Relaxed structures from a DFT study of the C vacancy at the Si core of the basal 30° Shockley partial in SiC (P63mc)

They can include metastable forms and reference structures, such as a clean host or a free molecule. Learned potentials proposed many of the starting structures, and made any amorphous part.

The defect in the dipole's cell (C447Si448, charge -1, net moment 1 μB), relaxed in r2SCAN:
895
Lattice="19.1785 -20.1684 -0.681 18.2296 20.1684 0.7312 0 0 12.3107" pbc="T T T"
C 20.726 -0.312 0.025
Si 11.87 0.263 0.049
Si 17.153 0.31 0.038
Si 20.828 -2.2 0.139
C 15.4 -0.331 0.091
Si 27.699 0.514 0.087
C 17.265 -17.959 0.191
Si 20.829 -17.335 0.193
C 20.885 -15.444 0.248
C 20.9 -5.354 0.242
Si 19.11 -4.729 0.231
C 19.058 -2.834 0.163
C 24.436 -2.801 0.182
Si 15.495 -2.22 0.197
Si 26.223 -2.149 0.208
C 15.551 -15.436 0.292
Si 19.11 -14.811 0.261
C 19.14 -12.915 0.293
C 24.5 -12.93 0.311
Si 15.583 -12.291 0.331
Si 20.924 -12.292 0.291
C 15.592 -10.404 0.33
C 20.932 -10.4 0.302
Si 17.369 -9.773 0.304
Si 22.714 -9.764 0.32
C 17.362 -7.88 0.286
C 22.707 -7.864 0.313
Si 15.583 -7.262 0.302
Si 20.921 -7.244 0.282
C 15.564 -5.376 0.275
C 26.278 -5.316 0.341
Si 13.784 -4.757 0.315
Si 24.478 -4.697 0.271
C 13.744 -2.863 0.279
Si 10.249 -2.319 0.339
C 13.805 -12.905 0.375
C 10.257 -10.391 0.435
C 26.287 -10.409 0.378
Si 12.036 -9.776 0.383
Si 28.07 -9.772 0.442
C 12.033 -7.892 0.361
Si 10.252 -7.287 0.422
Si 26.284 -7.218 0.379
C 10.249 -5.414 0.424
C 28.065 -7.864 0.462
Si 8.478 -4.786 0.497
Si 29.894 -4.725 0.505
C 8.485 -2.907 0.535
C 29.952 -2.87 0.521
C 31.677 -5.369 0.578
Si 4.994 -2.223 0.648
Si 8.665 0.246 0.591
C 3.216 -2.846 0.661
Si 31.75 -2.212 0.654
C 5.069 -0.329 0.746
C 31.896 -0.325 0.807
Si 3.319 0.31 0.773
Si 35.406 0.317 0.83
C 3.421 2.2 0.87
Si 7.048 2.785 0.936
Si 30.09 0.167 1.001
C 8.847 2.113 0.988
Si 33.731 2.84 0.966
C 7.089 4.682 0.993
Si 5.301 5.335 0.962
Si 7.111 7.858 1.036
C 30.202 2.19 1.068
Si 10.699 5.294 1.12
Si 32.013 5.368 1.083
C 10.69 7.208 1.119
Si 28.495 2.943 1.197
C 28.493 4.814 1.189
C 26.71 7.294 1.245
Si 12.473 7.851 1.202
Si 28.488 7.901 1.185
C 12.464 9.749 1.209
Si 24.926 10.398 1.234
C 24.927 12.28 1.227
Si 12.473 12.916 1.235
C 25.006 2.254 1.348
C 12.499 4.681 1.258
C 23.186 4.751 1.337
Si 16.081 5.348 1.33
Si 26.716 5.411 1.263
C 16.054 7.244 1.283
C 21.385 7.263 1.315
Si 17.829 7.874 1.306
Si 23.156 7.893 1.293
C 17.818 9.763 1.292
C 23.149 9.775 1.271
Si 14.249 10.386 1.256
Si 19.596 10.398 1.294
C 14.255 12.283 1.273
C 19.602 12.291 1.299
Si 17.825 12.914 1.304
Si 23.157 12.907 1.272
C 17.849 14.803 1.332
C 23.171 14.791 1.3
Si 16.075 15.437 1.327
Si 21.406 15.43 1.334
C 14.344 2.188 1.426
C 19.712 2.214 1.439
Si 12.527 2.784 1.356
Si 17.924 2.835 1.434
Si 23.236 2.861 1.393
C 17.869 4.724 1.364
Si 21.41 5.37 1.353
C 16.126 17.332 1.387
Si 17.913 17.962 1.408
Si 19.819 0.319 1.546
Si 25.13 0.359 1.503
C 17.993 19.858 1.49
C 18.067 -0.322 1.581
C 23.378 -0.296 1.551
Si 14.457 0.297 1.604
C 19.926 -17.961 1.717
Si 18.159 -17.331 1.738
C 16.398 -2.847 1.735
C 21.738 -2.821 1.698
Si 18.156 -2.211 1.69
Si 23.517 -2.181 1.695
C 12.666 -0.353 1.697
C 18.213 -15.44 1.795
Si 16.442 -14.807 1.83
Si 21.789 -14.817 1.796
C 21.818 -12.918 1.828
Si 18.25 -12.292 1.837
Si 23.605 -12.296 1.848
C 18.26 -10.402 1.842
Si 20.039 -9.769 1.838
C 20.031 -7.873 1.823
Si 18.249 -7.253 1.817
C 18.228 -5.365 1.782
C 23.585 -5.336 1.814
Si 16.444 -4.74 1.795
Si 21.788 -4.717 1.774
C 27.185 -2.749 1.783
Si 12.83 -2.235 1.81
C 16.47 -12.913 1.861
Si 12.923 -12.276 1.924
C 12.928 -10.396 1.914
C 23.609 -10.4 1.865
Si 14.702 -9.772 1.872
Si 25.393 -9.762 1.907
C 14.695 -7.88 1.85
C 25.388 -7.853 1.911
Si 12.914 -7.267 1.888
Si 23.6 -7.23 1.855
C 12.895 -5.38 1.87
Si 11.114 -4.759 1.946
Si 27.188 -4.655 1.882
Si 9.364 -9.775 1.982
C 9.361 -7.898 1.967
Si 7.588 -7.277 2.026
Si 28.963 -7.223 2.018
C 7.596 -5.401 2.047
C 28.969 -5.325 2.021
C 11.068 -2.832 1.952
Si 29.052 -2.047 1.979
Si 5.836 -4.751 2.105
Si 32.572 -4.72 2.142
Si 7.663 -2.26 2.117
C 5.874 -2.857 2.161
C 32.619 -2.828 2.207
Si 2.341 -2.21 2.211
C 7.824 -0.369 2.195
Si 34.413 -2.2 2.251
C 2.413 -0.315 2.289
Si 0.657 0.317 2.311
Si 6.021 0.285 2.275
C 34.499 -0.305 2.359
Si 32.724 0.327 2.377
C 6.123 2.173 2.442
Si 4.34 2.818 2.427
C 32.838 2.22 2.5
C 4.393 4.71 2.485
Si 27.893 0.462 2.585
Si 9.781 2.725 2.619
Si 31.081 2.857 2.585
C 9.792 4.643 2.623
C 31.124 4.754 2.63
Si 8 5.307 2.556
C 8.008 7.218 2.58
Si 9.792 7.847 2.648
C 27.618 2.364 2.745
Si 29.369 5.42 2.713
C 29.376 7.3 2.717
C 9.786 9.751 2.672
Si 11.568 10.392 2.738
C 25.827 4.791 2.819
Si 13.398 5.327 2.799
C 13.376 7.228 2.758
C 24.043 7.282 2.831
Si 15.155 7.865 2.81
Si 25.817 7.903 2.787
C 15.143 9.757 2.804
C 20.485 9.769 2.832
C 25.814 9.778 2.765
Si 16.924 10.394 2.827
Si 22.262 10.401 2.814
C 11.567 12.296 2.759
C 16.929 12.29 2.838
C 22.266 12.29 2.813
Si 15.148 12.916 2.822
Si 20.493 12.914 2.838
C 15.173 14.806 2.85
C 11.608 2.134 2.898
C 22.362 2.228 2.948
Si 25.869 2.906 2.854
C 15.194 4.711 2.87
C 20.53 4.734 2.903
Si 18.75 5.359 2.896
Si 24.059 5.394 2.859
C 18.722 7.253 2.853
Si 20.495 7.883 2.851
C 20.513 14.801 2.867
Si 18.744 15.436 2.881
C 18.79 17.329 2.937
C 26.1 -0.236 3.04
C 17.042 2.204 2.982
Si 15.244 2.822 2.954
Si 20.585 2.845 2.965
C 15.409 -0.335 3.136
C 20.711 -0.312 3.103
Si 17.157 0.309 3.095
Si 22.464 0.332 3.063
C 19.055 -2.834 3.242
Si 20.823 -2.2 3.217
C 17.262 -17.956 3.267
Si 20.83 -17.335 3.268
C 20.885 -15.444 3.325
Si 19.11 -14.811 3.338
C 15.565 -5.376 3.349
C 20.898 -5.354 3.32
Si 19.109 -4.729 3.309
Si 24.486 -4.686 3.349
C 13.745 -2.867 3.335
C 24.458 -2.786 3.262
Si 15.496 -2.224 3.262
Si 26.261 -2.111 3.269
Si 11.794 0.253 3.297
C 15.55 -15.432 3.369
C 19.14 -12.915 3.371
C 24.499 -12.926 3.389
Si 15.584 -12.289 3.408
Si 20.924 -12.291 3.368
C 15.593 -10.403 3.405
C 20.932 -10.4 3.379
Si 17.369 -9.773 3.381
Si 22.714 -9.765 3.397
C 12.033 -7.892 3.438
C 17.363 -7.879 3.362
C 22.706 -7.864 3.39
Si 15.584 -7.262 3.379
Si 20.92 -7.245 3.36
C 26.284 -5.303 3.423
Si 13.785 -4.759 3.387
C 13.806 -12.899 3.453
C 10.256 -10.387 3.514
C 26.288 -10.407 3.455
Si 12.037 -9.775 3.459
Si 28.071 -9.768 3.519
C 28.066 -7.858 3.54
Si 10.252 -7.288 3.49
Si 26.286 -7.21 3.458
C 10.247 -5.416 3.495
Si 8.475 -4.792 3.586
Si 29.87 -4.651 3.577
C 8.474 -2.918 3.646
C 29.9 -2.724 3.619
Si 10.229 -2.318 3.599
C 31.652 -5.334 3.653
C 3.216 -2.845 3.732
Si 4.995 -2.223 3.717
Si 31.702 -2.154 3.732
C 5.079 -0.328 3.789
Si 3.323 0.31 3.83
Si 8.593 0.261 3.84
C 31.74 -0.259 3.878
Si 35.402 0.322 3.903
C 3.424 2.2 3.945
Si 29.921 0.468 3.977
Si 7.034 2.801 4.021
Si 33.729 2.845 4.04
Si 5.298 5.341 4.04
C 8.812 2.136 4.084
C 7.081 4.692 4.072
Si 7.111 7.859 4.114
C 10.219 -0.508 4.161
C 30.195 2.317 4.157
Si 10.701 5.295 4.194
Si 32.014 5.377 4.161
C 10.691 7.209 4.196
Si 28.46 2.967 4.255
C 12.505 4.686 4.33
C 28.479 4.834 4.271
Si 26.707 5.424 4.337
C 26.705 7.304 4.323
Si 12.473 7.852 4.28
Si 28.486 7.908 4.264
C 12.464 9.752 4.287
C 23.149 9.777 4.349
Si 14.245 10.393 4.334
Si 24.926 10.399 4.311
C 24.928 12.282 4.304
Si 12.461 12.936 4.311
Si 23.157 12.908 4.347
C 24.999 2.26 4.418
Si 12.54 2.794 4.427
C 17.867 4.723 4.442
C 23.183 4.753 4.414
Si 16.079 5.346 4.408
Si 21.408 5.371 4.429
C 16.053 7.243 4.361
C 21.384 7.264 4.393
Si 17.829 7.875 4.384
Si 23.155 7.896 4.37
C 17.817 9.764 4.37
Si 19.596 10.398 4.372
C 14.246 12.296 4.351
C 19.601 12.292 4.377
Si 17.823 12.916 4.382
C 17.847 14.805 4.41
C 23.172 14.792 4.373
Si 16.073 15.441 4.403
Si 21.406 15.431 4.409
Si 25.13 0.365 4.523
C 14.36 2.189 4.498
C 19.709 2.213 4.519
Si 17.921 2.833 4.513
Si 23.231 2.863 4.465
C 16.123 17.335 4.462
Si 17.911 17.964 4.485
C 23.371 -0.29 4.606
Si 19.807 0.318 4.624
C 17.99 19.859 4.567
C 18.048 -0.321 4.662
Si 14.541 0.296 4.667
C 19.928 -17.961 4.794
Si 18.159 -17.331 4.814
C 16.386 -2.843 4.814
C 21.739 -2.821 4.773
Si 18.149 -2.21 4.768
Si 23.516 -2.175 4.763
C 12.85 -0.368 4.754
C 18.213 -15.44 4.873
Si 16.441 -14.807 4.908
Si 21.786 -14.813 4.874
C 16.469 -12.911 4.939
C 21.816 -12.916 4.906
Si 18.25 -12.291 4.915
Si 23.605 -12.295 4.926
C 18.259 -10.402 4.919
C 23.609 -10.399 4.943
Si 14.708 -9.777 4.95
Si 20.038 -9.769 4.915
C 14.706 -7.893 4.928
C 20.03 -7.873 4.901
Si 18.247 -7.253 4.895
Si 23.6 -7.23 4.931
C 12.928 -5.419 4.948
C 18.224 -5.364 4.86
C 23.585 -5.336 4.888
Si 16.439 -4.738 4.873
Si 21.789 -4.717 4.85
C 27.194 -2.727 4.889
Si 12.876 -2.262 4.884
Si 12.924 -12.273 5.003
C 12.929 -10.394 4.992
Si 25.394 -9.761 4.984
C 9.364 -7.89 5.046
C 25.388 -7.851 4.988
Si 12.931 -7.287 4.965
Si 11.154 -4.838 5.021
Si 27.187 -4.649 4.967
C 11.168 -3.009 5.022
Si 9.365 -9.771 5.062
Si 7.587 -7.279 5.105
Si 28.964 -7.212 5.091
C 7.588 -5.405 5.127
C 28.972 -5.304 5.097
Si 5.826 -4.757 5.183
Si 32.567 -4.707 5.21
C 5.841 -2.87 5.241
Si 7.6 -2.252 5.199
Si 29.011 -2.111 5.183
C 32.614 -2.809 5.266
Si 2.348 -2.209 5.287
Si 34.411 -2.194 5.32
C 7.613 -0.359 5.295
C 2.431 -0.314 5.364
C 34.485 -0.299 5.414
Si 0.664 0.317 5.385
Si 5.926 0.301 5.366
Si 32.711 0.344 5.436
C 6.099 2.187 5.522
Si 4.33 2.83 5.506
C 29.148 -0.242 5.559
C 32.835 2.23 5.575
C 4.386 4.718 5.563
Si 8.002 5.308 5.633
Si 9.8 2.738 5.686
Si 31.089 2.889 5.669
C 9.797 4.65 5.7
C 31.127 4.774 5.716
C 8.008 7.219 5.658
Si 9.793 7.848 5.725
C 9.787 9.753 5.748
C 27.588 2.385 5.809
Si 29.37 5.432 5.787
C 13.375 7.227 5.836
C 29.377 7.307 5.794
C 25.815 9.782 5.845
Si 11.568 10.396 5.814
C 11.566 12.303 5.836
C 10.245 -0.516 5.901
Si 25.837 2.931 5.925
C 25.82 4.803 5.897
Si 13.395 5.324 5.88
Si 24.052 5.401 5.937
C 18.723 7.254 5.93
C 24.041 7.286 5.908
Si 15.154 7.865 5.887
Si 20.495 7.883 5.929
Si 25.817 7.906 5.866
C 15.142 9.759 5.879
C 20.486 9.77 5.91
Si 16.923 10.395 5.904
Si 22.262 10.402 5.892
C 16.927 12.292 5.915
C 22.267 12.292 5.891
Si 15.145 12.921 5.899
Si 20.493 12.915 5.916
C 15.168 14.812 5.925
C 20.514 14.802 5.944
C 11.639 2.152 5.957
C 22.365 2.228 6.026
Si 15.24 2.821 6.035
Si 20.586 2.844 6.042
C 15.192 4.711 5.951
C 20.531 4.734 5.981
Si 18.75 5.359 5.973
Si 18.744 15.437 5.957
C 18.792 17.331 6.013
C 25.945 -0.284 6.081
Si 22.468 0.333 6.132
C 17.04 2.204 6.065
C 15.401 -0.331 6.247
C 20.715 -0.313 6.178
Si 11.87 0.263 6.204
Si 17.154 0.31 6.194
Si 27.582 0.563 6.176
C 17.262 -17.957 6.343
Si 20.829 -17.334 6.347
C 19.056 -2.835 6.317
C 24.433 -2.802 6.342
Si 20.824 -2.201 6.292
Si 26.212 -2.136 6.35
C 15.549 -15.433 6.449
C 20.885 -15.444 6.403
Si 19.109 -14.811 6.416
C 19.14 -12.915 6.448
Si 20.924 -12.291 6.446
C 17.363 -7.879 6.441
Si 20.92 -7.245 6.437
C 15.564 -5.376 6.43
C 20.898 -5.355 6.396
Si 19.109 -4.73 6.386
Si 24.475 -4.696 6.428
C 13.744 -2.863 6.434
Si 15.495 -2.22 6.352
C 13.806 -12.898 6.535
C 24.501 -12.929 6.466
Si 15.584 -12.288 6.489
C 15.593 -10.403 6.486
C 20.932 -10.4 6.457
C 26.288 -10.406 6.532
Si 12.036 -9.775 6.539
Si 17.369 -9.773 6.46
Si 22.714 -9.764 6.475
C 12.033 -7.892 6.517
C 22.706 -7.864 6.467
Si 15.583 -7.262 6.457
Si 26.285 -7.21 6.535
C 26.28 -5.301 6.501
Si 13.784 -4.757 6.47
Si 10.25 -2.319 6.494
C 10.256 -10.389 6.593
Si 28.071 -9.766 6.595
C 28.067 -7.854 6.613
Si 10.253 -7.286 6.578
C 10.249 -5.414 6.58
C 31.668 -5.345 6.73
Si 8.478 -4.786 6.653
Si 29.888 -4.688 6.67
C 8.486 -2.907 6.691
C 29.931 -2.793 6.72
Si 8.665 0.246 6.747
C 3.216 -2.845 6.815
Si 4.994 -2.223 6.803
Si 31.741 -2.184 6.82
C 5.069 -0.329 6.9
Si 3.319 0.311 6.927
C 31.871 -0.292 6.98
Si 35.397 0.321 6.974
C 3.421 2.201 7.025
Si 30.136 0.35 7.075
C 8.847 2.113 7.143
Si 7.048 2.785 7.091
Si 33.73 2.844 7.119
C 7.089 4.682 7.148
Si 5.301 5.336 7.117
C 30.201 2.251 7.205
Si 32.016 5.381 7.245
Si 7.112 7.859 7.191
Si 28.479 2.973 7.327
C 28.49 4.832 7.341
Si 10.699 5.295 7.275
C 10.691 7.209 7.274
Si 28.487 7.905 7.344
C 12.499 4.681 7.414
Si 26.71 5.421 7.415
C 16.054 7.244 7.438
C 26.708 7.3 7.4
Si 12.473 7.853 7.357
Si 23.155 7.895 7.449
C 12.464 9.752 7.363
C 17.817 9.764 7.446
C 23.149 9.776 7.427
Si 14.247 10.391 7.411
Si 19.596 10.398 7.449
Si 24.926 10.399 7.391
C 14.25 12.292 7.428
C 24.927 12.281 7.383
Si 12.468 12.929 7.389
Si 23.157 12.908 7.427
C 25.002 2.252 7.499
Si 12.527 2.784 7.511
Si 23.23 2.862 7.547
C 17.869 4.724 7.52
C 23.184 4.752 7.493
Si 16.081 5.348 7.486
Si 21.408 5.37 7.508
C 21.385 7.263 7.471
Si 17.829 7.875 7.461
C 19.601 12.292 7.454
Si 17.823 12.916 7.458
C 17.846 14.806 7.486
C 23.171 14.791 7.455
Si 16.071 15.442 7.478
Si 21.406 15.43 7.488
C 16.121 17.338 7.534
Si 25.082 0.35 7.626
C 14.344 2.188 7.582
C 19.713 2.214 7.597
Si 17.925 2.835 7.591
Si 17.91 17.964 7.559
C 17.986 19.86 7.637
C 18.068 -0.323 7.739
C 23.349 -0.3 7.703
Si 19.819 0.318 7.704
Si 18.156 -2.211 7.846
Si 23.507 -2.184 7.849
Si 14.457 0.297 7.76
C 19.925 -17.961 7.871
Si 18.159 -17.332 7.892
C 18.227 -5.365 7.938
Si 21.785 -4.719 7.929
C 16.397 -2.847 7.891
C 21.733 -2.825 7.853
C 12.666 -0.353 7.852
C 18.213 -15.441 7.95
Si 16.442 -14.809 7.987
Si 21.789 -14.818 7.951
C 16.47 -12.914 8.017
C 21.817 -12.919 7.983
Si 18.25 -12.292 7.993
Si 23.605 -12.296 8.003
C 18.26 -10.403 7.997
C 23.609 -10.4 8.02
Si 14.702 -9.773 8.028
Si 20.038 -9.769 7.993
C 14.695 -7.881 8.006
C 20.031 -7.873 7.979
Si 12.913 -7.267 8.044
Si 18.249 -7.254 7.973
Si 23.598 -7.232 8.01
C 12.895 -5.38 8.026
C 23.581 -5.338 7.969
Si 16.444 -4.74 7.951
Si 27.19 -4.656 8.045
C 27.204 -2.724 7.963
Si 12.831 -2.235 7.965
Si 12.923 -12.278 8.084
C 12.927 -10.398 8.071
Si 9.364 -9.776 8.14
Si 25.393 -9.763 8.061
C 9.361 -7.899 8.123
C 25.387 -7.853 8.064
Si 11.114 -4.759 8.102
C 11.068 -2.832 8.108
Si 7.588 -7.277 8.182
Si 28.963 -7.225 8.171
C 7.596 -5.401 8.202
C 28.973 -5.322 8.179
Si 5.836 -4.751 8.26
Si 32.575 -4.721 8.295
C 5.873 -2.857 8.316
Si 7.663 -2.26 8.272
Si 29.052 -2.158 8.271
C 7.824 -0.369 8.35
C 32.628 -2.826 8.356
Si 2.341 -2.21 8.364
Si 34.424 -2.201 8.404
C 2.412 -0.315 8.441
Si 6.021 0.285 8.43
C 34.517 -0.307 8.508
Si 0.656 0.317 8.461
Si 32.757 0.327 8.545
Si 27.642 0.549 8.533
C 29.278 -0.297 8.616
C 6.123 2.172 8.597
Si 4.34 2.817 8.582
C 4.392 4.71 8.64
C 32.843 2.218 8.655
Si 31.089 2.857 8.745
Si 8 5.307 8.711
C 8.008 7.218 8.735
Si 9.781 2.725 8.774
C 9.792 4.643 8.778
C 31.124 4.749 8.789
Si 9.792 7.848 8.802
C 9.787 9.752 8.824
C 27.625 2.367 8.896
Si 29.368 5.411 8.874
C 13.376 7.228 8.912
C 29.376 7.293 8.875
Si 25.819 7.901 8.945
C 25.815 9.777 8.923
Si 11.568 10.392 8.892
C 11.568 12.298 8.913
Si 25.86 2.915 9.008
C 15.194 4.711 9.025
C 25.83 4.79 8.973
Si 13.398 5.327 8.954
Si 24.059 5.394 9.015
C 18.723 7.253 9.008
C 24.044 7.281 8.986
Si 15.155 7.865 8.964
Si 20.496 7.882 9.007
C 15.143 9.757 8.957
C 20.485 9.769 8.987
Si 16.924 10.394 8.982
Si 22.262 10.401 8.97
C 16.93 12.29 8.993
C 22.266 12.29 8.969
Si 15.149 12.916 8.977
Si 20.493 12.914 8.993
C 15.175 14.807 9.003
C 20.513 14.801 9.021
Si 18.743 15.436 9.034
C 11.608 2.134 9.053
C 17.043 2.204 9.138
C 22.366 2.227 9.108
Si 15.244 2.822 9.11
Si 20.587 2.844 9.122
C 20.532 4.734 9.06
Si 18.75 5.358 9.052
C 18.789 17.33 9.088
C 26.065 -0.251 9.181
Si 22.469 0.332 9.228
C 15.409 -0.335 9.292
C 20.715 -0.312 9.265
Si 17.158 0.309 9.252
C 17.267 -17.959 9.422
Si 20.83 -17.336 9.423
C 19.055 -2.834 9.398
C 24.45 -2.792 9.416
Si 15.496 -2.224 9.417
Si 20.823 -2.201 9.374
Si 26.242 -2.126 9.438
C 15.551 -15.438 9.526
C 20.885 -15.445 9.48
Si 19.11 -14.812 9.494
C 19.14 -12.916 9.526
C 24.498 -12.927 9.544
Si 20.924 -12.292 9.524
C 20.931 -10.401 9.534
Si 17.368 -9.774 9.537
C 17.363 -7.88 9.518
C 22.705 -7.866 9.545
Si 15.584 -7.262 9.535
Si 20.92 -7.246 9.516
C 15.565 -5.376 9.505
C 20.897 -5.355 9.476
Si 13.785 -4.759 9.543
Si 19.108 -4.729 9.465
Si 24.481 -4.693 9.504
C 13.745 -2.868 9.491
Si 11.794 0.253 9.453
C 13.805 -12.909 9.611
Si 15.583 -12.292 9.564
C 15.592 -10.405 9.56
C 26.287 -10.41 9.61
Si 12.036 -9.776 9.615
Si 22.714 -9.766 9.553
C 12.033 -7.893 9.594
Si 10.252 -7.288 9.646
Si 26.284 -7.217 9.611
C 26.28 -5.309 9.574
C 10.256 -10.391 9.67
Si 28.069 -9.773 9.672
C 28.064 -7.866 9.69
C 10.247 -5.416 9.65
Si 8.475 -4.792 9.742
C 31.671 -5.359 9.81
Si 29.89 -4.711 9.754
C 8.473 -2.918 9.801
C 29.936 -2.821 9.804
Si 10.229 -2.318 9.754
C 3.216 -2.845 9.887
Si 4.995 -2.223 9.872
Si 31.746 -2.195 9.907
C 5.078 -0.328 9.944
Si 3.321 0.31 9.984
Si 8.593 0.261 9.996
C 31.866 -0.303 10.071
Si 35.418 0.318 10.06
C 3.424 2.2 10.1
Si 30.108 0.336 10.171
C 8.811 2.136 10.239
Si 7.034 2.8 10.176
Si 33.733 2.84 10.201
C 7.081 4.692 10.227
Si 5.297 5.34 10.195
C 10.218 -0.507 10.316
C 30.209 2.226 10.288
Si 10.7 5.295 10.349
Si 32.013 5.363 10.323
Si 7.11 7.857 10.269
Si 28.481 2.905 10.429
C 28.486 4.789 10.427
C 10.691 7.208 10.35
Si 12.473 7.85 10.434
Si 28.488 7.901 10.421
C 12.465 9.749 10.441
C 12.504 4.686 10.485
Si 26.717 5.406 10.496
C 16.053 7.242 10.516
C 21.386 7.263 10.549
C 26.711 7.29 10.478
Si 17.829 7.874 10.539
Si 23.157 7.893 10.526
C 17.818 9.763 10.524
C 23.149 9.775 10.504
Si 14.248 10.388 10.489
Si 19.596 10.397 10.527
Si 24.926 10.398 10.468
C 14.253 12.287 10.506
C 19.602 12.291 10.532
C 24.928 12.281 10.459
Si 12.47 12.919 10.468
Si 17.825 12.914 10.537
Si 23.157 12.908 10.503
C 23.172 14.792 10.528
C 25.015 2.26 10.578
Si 12.539 2.794 10.582
Si 23.239 2.861 10.625
C 17.868 4.723 10.598
C 23.188 4.751 10.57
Si 16.079 5.346 10.564
Si 21.411 5.369 10.586
C 17.851 14.803 10.564
Si 16.077 15.437 10.559
Si 21.406 15.431 10.564
C 16.132 17.331 10.615
Si 17.917 17.962 10.639
Si 25.162 0.371 10.709
C 14.36 2.189 10.654
C 19.71 2.213 10.675
Si 17.922 2.833 10.669
C 18.001 19.857 10.72
C 18.051 -0.321 10.819
C 23.399 -0.29 10.773
Si 14.541 0.296 10.822
Si 19.811 0.318 10.784
C 19.929 -17.963 10.95
C 21.74 -2.82 10.928
Si 18.15 -2.21 10.924
Si 23.517 -2.178 10.923
C 12.85 -0.368 10.909
Si 18.161 -17.334 10.971
C 18.214 -15.442 11.028
Si 21.786 -14.814 11.03
C 18.224 -5.364 11.016
C 23.584 -5.339 11.043
Si 16.439 -4.738 11.029
Si 21.789 -4.717 11.006
C 16.387 -2.843 10.97
C 27.192 -2.746 11.041
Si 12.876 -2.262 11.039
Si 16.442 -14.809 11.064
C 16.47 -12.914 11.094
C 21.816 -12.917 11.061
Si 18.25 -12.292 11.07
Si 23.604 -12.297 11.082
C 12.928 -10.398 11.147
C 18.259 -10.403 11.075
C 23.609 -10.401 11.098
Si 14.706 -9.779 11.105
Si 20.038 -9.77 11.071
Si 25.393 -9.764 11.139
C 14.705 -7.894 11.083
C 20.03 -7.873 11.057
C 25.387 -7.856 11.141
Si 12.93 -7.287 11.121
Si 18.247 -7.253 11.051
Si 23.599 -7.233 11.086
C 12.928 -5.419 11.103
Si 27.185 -4.67 11.122
Si 12.923 -12.279 11.158
Si 9.365 -9.773 11.217
C 9.364 -7.891 11.201
Si 28.961 -7.237 11.247
Si 11.154 -4.838 11.176
C 11.168 -3.009 11.177
Si 7.587 -7.279 11.26
C 7.588 -5.406 11.282
C 28.966 -5.346 11.252
Si 5.826 -4.757 11.338
Si 29.03 -2.179 11.334
Si 32.581 -4.732 11.373
C 5.841 -2.87 11.396
C 32.645 -2.843 11.429
Si 7.6 -2.252 11.354
Si 2.348 -2.21 11.443
C 7.612 -0.359 11.45
Si 34.43 -2.204 11.48
C 2.432 -0.315 11.521
Si 0.666 0.315 11.543
Si 5.925 0.301 11.521
C 29.18 -0.311 11.644
C 34.53 -0.311 11.58
Si 32.768 0.318 11.616
C 6.098 2.186 11.677
C 32.848 2.21 11.734
Si 4.329 2.829 11.662
C 4.386 4.718 11.718
Si 9.8 2.738 11.842
Si 31.086 2.823 11.836
Si 8.002 5.307 11.788
C 8.007 7.218 11.813
C 9.797 4.65 11.855
C 31.125 4.733 11.868
Si 29.372 5.406 11.945
C 29.378 7.29 11.948
Si 9.793 7.846 11.88
C 9.786 9.749 11.903
C 27.611 2.333 11.992
Si 13.395 5.324 12.035
C 13.375 7.226 11.991
Si 15.155 7.863 12.042
Si 25.821 7.899 12.022
C 15.144 9.754 12.035
C 25.816 9.777 11.999
Si 11.569 10.388 11.97
Si 22.262 10.401 12.047
C 11.569 12.292 11.992
C 22.267 12.291 12.046
C 10.244 -0.516 12.056
C 11.639 2.152 12.112
Si 25.859 2.91 12.094
C 15.192 4.71 12.106
C 20.533 4.733 12.136
C 25.831 4.787 12.055
Si 18.751 5.358 12.128
Si 24.061 5.392 12.094
C 18.723 7.253 12.086
C 24.045 7.28 12.064
Si 20.496 7.882 12.084
C 20.486 9.769 12.065
Si 16.925 10.392 12.06
C 16.932 12.287 12.07
Si 15.152 12.911 12.055
Si 20.494 12.914 12.071
C 15.18 14.8 12.081
C 20.515 14.801 12.099
Si 18.745 15.436 12.114
C 17.039 2.204 12.22
C 22.37 2.227 12.182
Si 15.24 2.821 12.19
Si 20.589 2.843 12.198
C 18.793 17.33 12.17
C 26.023 -0.271 12.285
Si 22.486 0.332 12.296
